Relaxed surfaces of ZrTiScAgTe6 (P312)

Miller indices refer to the conventional cell with roughly a = 7.0 Å, c = 6.9 Å. A slab's termination, or an adsorbate's site, needn't be the most stable one. Unless it was free, the lattice is the bulk crystal's, which may come from another functional.

A (0001) slab (4 Ag, 4 Sc, 24 Te, 4 Ti and 4 Zr atoms), relaxed in r2SCAN:
40
Lattice="6.9836 0 0 0 12.096 0 0 0 28.8401" pbc="T T F"
Ag 0.016 12.081 8.029
Te 1.279 9.965 9.249
Te 1.16 2.175 9.255
Te 4.743 4.09 9.261
Te 1.135 5.959 9.265
Te 4.602 8.103 9.254
Te 4.53 12.029 9.255
Sc 3.525 2.051 10.938
Sc 6.953 8.037 10.936
Zr 0.026 0.037 11.016
Ti 6.928 4.136 10.967
Zr 3.466 6.022 10.987
Ti 3.551 9.971 10.954
Te 5.753 10.042 12.644
Te 2.421 12.042 12.606
Te 5.848 2.095 12.657
Te 2.216 4.003 12.658
Te 5.87 5.987 12.697
Te 2.323 8.177 12.651
Ag 0.077 0.004 14.429
Ag 3.415 6.052 14.411
Te 4.605 12.035 16.143
Te 1.169 2.129 16.189
Te 4.723 3.994 16.196
Te 1.071 5.994 16.234
Te 4.627 8.143 16.184
Te 1.275 10.051 16.182
Zr 3.466 6.085 17.824
Sc 3.522 1.989 17.905
Ti 6.925 3.923 17.886
Sc 6.951 8.099 17.902
Ti 3.547 10.184 17.873
Zr 0.025 12.07 17.853
Te 5.874 2.055 19.586
Te 2.213 3.917 19.591
Te 5.945 5.981 19.586
Te 2.331 8.223 19.586
Te 5.733 10.138 19.579
Te 2.357 12.007 19.575
Ag 3.476 6.033 20.812

A (0001) slab with H added as an adsorbate (4 Ag, 1 H, 4 Sc, 24 Te, 4 Ti and 4 Zr atoms), relaxed in r2SCAN with the first 33 atoms held:
41
Lattice="6.9836 0 0 0 12.096 0 0 0 28.8401" pbc="T T F"
Ag 0.016 12.081 6.779
Te 1.16 2.175 8.005
Te 4.743 4.09 8.011
Te 1.135 5.959 8.015
Te 4.602 8.103 8.004
Te 1.279 9.965 7.999
Te 4.53 12.029 8.005
Sc 3.525 2.051 9.688
Ti 6.928 4.136 9.717
Zr 3.466 6.022 9.737
Sc 6.953 8.037 9.686
Ti 3.551 9.971 9.704
Zr 0.026 0.037 9.766
Te 5.848 2.095 11.407
Te 2.216 4.003 11.408
Te 5.87 5.987 11.447
Te 2.323 8.177 11.401
Te 5.753 10.042 11.394
Te 2.421 12.042 11.356
Ag 0.077 0.004 13.179
Ag 3.415 6.052 13.161
Te 1.169 2.129 14.939
Te 4.723 3.994 14.946
Te 4.627 8.143 14.934
Te 1.275 10.051 14.932
Te 4.605 12.035 14.893
Te 1.071 5.994 14.984
Ti 6.925 3.923 16.636
Zr 3.466 6.085 16.574
Ti 3.547 10.184 16.623
Zr 0.025 12.07 16.603
Sc 3.522 1.989 16.655
Sc 6.951 8.099 16.652
Te 5.873 2.062 18.346
Te 2.214 3.934 18.343
Te 5.948 5.979 18.341
Te 2.328 8.24 18.346
H 3.878 10.835 18.289
Te 2.292 0.037 18.42
Te 5.839 10.125 18.407
Ag 3.48 6.051 19.562

A (0001) slab with H added as an adsorbate (4 Ag, 1 H, 4 Sc, 24 Te, 4 Ti and 4 Zr atoms), relaxed in r2SCAN with the first 33 atoms held:
41
Lattice="6.9836 0 0 0 12.096 0 0 0 28.8401" pbc="T T F"
Ag 0.016 12.081 6.779
Te 1.16 2.175 8.005
Te 4.743 4.09 8.011
Te 1.135 5.959 8.015
Te 4.602 8.103 8.004
Te 1.279 9.965 7.999
Te 4.53 12.029 8.005
Sc 3.525 2.051 9.688
Ti 6.928 4.136 9.717
Zr 3.466 6.022 9.737
Sc 6.953 8.037 9.686
Ti 3.551 9.971 9.704
Zr 0.026 0.037 9.766
Te 5.848 2.095 11.407
Te 2.216 4.003 11.408
Te 5.87 5.987 11.447
Te 2.323 8.177 11.401
Te 5.753 10.042 11.394
Te 2.421 12.042 11.356
Ag 0.077 0.004 13.179
Ag 3.415 6.052 13.161
Te 1.169 2.129 14.939
Te 4.723 3.994 14.946
Te 4.627 8.143 14.934
Te 1.275 10.051 14.932
Te 4.605 12.035 14.893
Te 1.071 5.994 14.984
Ti 6.925 3.923 16.636
Zr 3.466 6.085 16.574
Ti 3.547 10.184 16.623
Zr 0.025 12.07 16.603
Sc 3.522 1.989 16.655
Sc 6.951 8.099 16.652
Te 5.863 2.033 18.35
Te 2.21 3.918 18.345
Te 5.944 5.973 18.338
Te 2.322 8.224 18.346
Te 5.719 10.09 18.373
H 0.711 11.454 18.427
Te 2.498 12.001 18.467
Ag 3.474 6.035 19.562

A (0001) slab with CO added as an adsorbate (4 Ag, 1 C, 1 O, 4 Sc, 24 Te, 4 Ti and 4 Zr atoms), relaxed in r2SCAN with the first 33 atoms held:
42
Lattice="6.9836 0 0 0 12.096 0 0 0 28.8401" pbc="T T F"
Ag 0.016 12.081 6.779
Te 1.16 2.175 8.005
Te 4.743 4.09 8.011
Te 1.135 5.959 8.015
Te 4.602 8.103 8.004
Te 1.279 9.965 7.999
Te 4.53 12.029 8.005
Sc 3.525 2.051 9.688
Ti 6.928 4.136 9.717
Zr 3.466 6.022 9.737
Sc 6.953 8.037 9.686
Ti 3.551 9.971 9.704
Zr 0.026 0.037 9.766
Te 5.848 2.095 11.407
Te 2.216 4.003 11.408
Te 5.87 5.987 11.447
Te 2.323 8.177 11.401
Te 5.753 10.042 11.394
Te 2.421 12.042 11.356
Ag 0.077 0.004 13.179
Ag 3.415 6.052 13.161
Te 1.169 2.129 14.939
Te 4.723 3.994 14.946
Te 4.627 8.143 14.934
Te 1.275 10.051 14.932
Te 4.605 12.035 14.893
Te 1.071 5.994 14.984
Ti 6.925 3.923 16.636
Zr 3.466 6.085 16.574
Ti 3.547 10.184 16.623
Zr 0.025 12.07 16.603
Sc 3.522 1.989 16.655
Sc 6.951 8.099 16.652
Te 5.877 2.056 18.339
Te 2.224 3.945 18.322
Te 5.919 5.982 18.32
Te 2.34 8.205 18.32
Te 5.734 10.137 18.331
Te 2.359 12.01 18.328
Ag 3.474 6.044 19.695
C 3.466 6.041 21.767
O 3.497 6.021 22.894

A (0001) slab (4 Ag, 4 Sc, 24 Te, 4 Ti and 4 Zr atoms), relaxed in HSE06+D4 with the first 33 atoms held:
40
Lattice="6.9836 0 0 0 12.096 0 0 0 28.8401" pbc="T T F"
Ag 0.016 12.081 6.779
Te 1.16 2.175 8.005
Te 4.743 4.09 8.011
Te 1.135 5.959 8.015
Te 4.602 8.103 8.004
Te 1.279 9.965 7.999
Te 4.53 12.029 8.005
Sc 3.525 2.051 9.688
Ti 6.928 4.136 9.717
Zr 3.466 6.022 9.737
Sc 6.953 8.037 9.686
Ti 3.551 9.971 9.704
Zr 0.026 0.037 9.766
Te 5.848 2.095 11.407
Te 2.216 4.003 11.408
Te 5.87 5.987 11.447
Te 2.323 8.177 11.401
Te 5.753 10.042 11.394
Te 2.421 12.042 11.356
Ag 0.077 0.004 13.179
Ag 3.415 6.052 13.161
Te 1.169 2.129 14.939
Te 4.723 3.994 14.946
Te 4.627 8.143 14.934
Te 1.275 10.051 14.932
Te 4.605 12.035 14.893
Te 1.071 5.994 14.984
Ti 6.925 3.923 16.636
Zr 3.466 6.085 16.574
Ti 3.547 10.184 16.623
Zr 0.025 12.07 16.603
Sc 3.522 1.989 16.655
Sc 6.951 8.099 16.652
Te 5.884 2.068 18.308
Te 2.21 3.931 18.295
Te 5.94 5.976 18.297
Te 2.344 8.215 18.291
Te 5.72 10.145 18.3
Te 2.355 11.993 18.295
Ag 3.479 6.032 19.572

A (0001) slab with H added as an adsorbate (4 Ag, 1 H, 4 Sc, 24 Te, 4 Ti and 4 Zr atoms), relaxed in HSE06+D4 with the first 33 atoms held:
41
Lattice="6.9836 0 0 0 12.096 0 0 0 28.8401" pbc="T T F"
Ag 0.016 12.081 6.779
Te 1.16 2.175 8.005
Te 4.743 4.09 8.011
Te 1.135 5.959 8.015
Te 4.602 8.103 8.004
Te 1.279 9.965 7.999
Te 4.53 12.029 8.005
Sc 3.525 2.051 9.688
Ti 6.928 4.136 9.717
Zr 3.466 6.022 9.737
Sc 6.953 8.037 9.686
Ti 3.551 9.971 9.704
Zr 0.026 0.037 9.766
Te 5.848 2.095 11.407
Te 2.216 4.003 11.408
Te 5.87 5.987 11.447
Te 2.323 8.177 11.401
Te 5.753 10.042 11.394
Te 2.421 12.042 11.356
Ag 0.077 0.004 13.179
Ag 3.415 6.052 13.161
Te 1.169 2.129 14.939
Te 4.723 3.994 14.946
Te 4.627 8.143 14.934
Te 1.275 10.051 14.932
Te 4.605 12.035 14.893
Te 1.071 5.994 14.984
Ti 6.925 3.923 16.636
Zr 3.466 6.085 16.574
Ti 3.547 10.184 16.623
Zr 0.025 12.07 16.603
Sc 3.522 1.989 16.655
Sc 6.951 8.099 16.652
Te 2.296 0.059 18.335
Te 5.875 2.088 18.313
Te 2.199 3.937 18.293
Te 5.933 5.956 18.296
Te 2.328 8.16 18.291
Te 5.844 10.131 18.327
H 3.553 10.331 18.287
Ag 3.488 6.009 19.595

A (0001) slab with H added as an adsorbate (4 Ag, 1 H, 4 Sc, 24 Te, 4 Ti and 4 Zr atoms), relaxed in HSE06+D4 with the first 33 atoms held:
41
Lattice="6.9836 0 0 0 12.096 0 0 0 28.8401" pbc="T T F"
Ag 0.016 12.081 6.779
Te 1.16 2.175 8.005
Te 4.743 4.09 8.011
Te 1.135 5.959 8.015
Te 4.602 8.103 8.004
Te 1.279 9.965 7.999
Te 4.53 12.029 8.005
Sc 3.525 2.051 9.688
Ti 6.928 4.136 9.717
Zr 3.466 6.022 9.737
Sc 6.953 8.037 9.686
Ti 3.551 9.971 9.704
Zr 0.026 0.037 9.766
Te 5.848 2.095 11.407
Te 2.216 4.003 11.408
Te 5.87 5.987 11.447
Te 2.323 8.177 11.401
Te 5.753 10.042 11.394
Te 2.421 12.042 11.356
Ag 0.077 0.004 13.179
Ag 3.415 6.052 13.161
Te 1.169 2.129 14.939
Te 4.723 3.994 14.946
Te 4.627 8.143 14.934
Te 1.275 10.051 14.932
Te 4.605 12.035 14.893
Te 1.071 5.994 14.984
Ti 6.925 3.923 16.636
Zr 3.466 6.085 16.574
Ti 3.547 10.184 16.623
Zr 0.025 12.07 16.603
Sc 3.522 1.989 16.655
Sc 6.951 8.099 16.652
Te 5.876 2.056 18.315
Te 2.208 3.93 18.298
Te 5.936 5.968 18.294
Te 2.327 8.192 18.295
Te 5.685 10.071 18.328
H 0.589 11.534 18.417
Te 2.483 11.991 18.403
Ag 3.481 6.027 19.577

A (0001) slab with CO added as an adsorbate (4 Ag, 1 C, 1 O, 4 Sc, 24 Te, 4 Ti and 4 Zr atoms), relaxed in HSE06+D4 with the first 33 atoms held:
42
Lattice="6.9836 0 0 0 12.096 0 0 0 28.8401" pbc="T T F"
Ag 0.016 12.081 6.779
Te 1.16 2.175 8.005
Te 4.743 4.09 8.011
Te 1.135 5.959 8.015
Te 4.602 8.103 8.004
Te 1.279 9.965 7.999
Te 4.53 12.029 8.005
Sc 3.525 2.051 9.688
Ti 6.928 4.136 9.717
Zr 3.466 6.022 9.737
Sc 6.953 8.037 9.686
Ti 3.551 9.971 9.704
Zr 0.026 0.037 9.766
Te 5.848 2.095 11.407
Te 2.216 4.003 11.408
Te 5.87 5.987 11.447
Te 2.323 8.177 11.401
Te 5.753 10.042 11.394
Te 2.421 12.042 11.356
Ag 0.077 0.004 13.179
Ag 3.415 6.052 13.161
Te 1.169 2.129 14.939
Te 4.723 3.994 14.946
Te 4.627 8.143 14.934
Te 1.275 10.051 14.932
Te 4.605 12.035 14.893
Te 1.071 5.994 14.984
Ti 6.925 3.923 16.636
Zr 3.466 6.085 16.574
Ti 3.547 10.184 16.623
Zr 0.025 12.07 16.603
Sc 3.522 1.989 16.655
Sc 6.951 8.099 16.652
Te 5.886 2.071 18.311
Te 2.216 3.951 18.28
Te 5.921 5.977 18.285
Te 2.349 8.203 18.28
Te 5.719 10.146 18.302
Te 2.354 11.992 18.296
Ag 3.481 6.036 19.661
C 3.474 6.036 21.762
O 3.479 6.033 22.883
